Relaxed crystal structures

TlErSe2 (R-3m), relaxed in r2SCAN+rVV10:
{"group": "R-3m", "cell": {"a": 4.09, "c": 23.101}, "sites": [["Tl", "3a", 0, 0, 0], ["Er", "3b", 0, 0, 0.5], ["Se", "6c", 0, 0, 0.2346]]}

BaPbSe2 (I41/amd), relaxed in r2SCAN+rVV10:
{"group": "I4_1/amd", "origin": 1, "cell": {"a": 6.395, "c": 12.746}, "sites": [["Ba", "4a", 0, 0, 0], ["Pb", "4b", 0, 0, 0.5], ["Se", "8e", 0, 0, 0.2575]]}

SrSnSe2 (C2/c), relaxed in r2SCAN+rVV10:
{"group": "C2/c", "cell": {"a": 8.859, "b": 8.694, "c": 7.533, "beta": 125.13}, "sites": [["Sr", "4e", 0, 0.1274, 0.25], ["Sn", "4e", 0, 0.6107, 0.25], ["Se", "8f", 0.2305, 0.3964, 0.2492]]}

CuSbSe2 (Pnma), relaxed in r2SCAN+rVV10:
{"group": "Pnma", "cell": {"a": 6.462, "b": 4.084, "c": 14.174}, "sites": [["Cu", "4c", 1.0281, 0.75, 0.1758], ["Sb", "4c", 0.2572, 0.25, 0.0484], ["Se", "4c", 0.8712, 0.25, 0.1068], ["Se", "4c", 0.3998, 0.75, 0.1636]]}

CaPbSe2 (R-3m), relaxed in r2SCAN+rVV10:
{"group": "R-3m", "cell": {"a": 4.254, "c": 42.104}, "sites": [["Ca", "6c", 0, 0, 0.3733], ["Pb", "6c", 0, 0, 0.1235], ["Se", "3a", 0, 0, 0], ["Se", "3b", 0, 0, 0.5], ["Se", "6c", 0, 0, 0.2539]]}
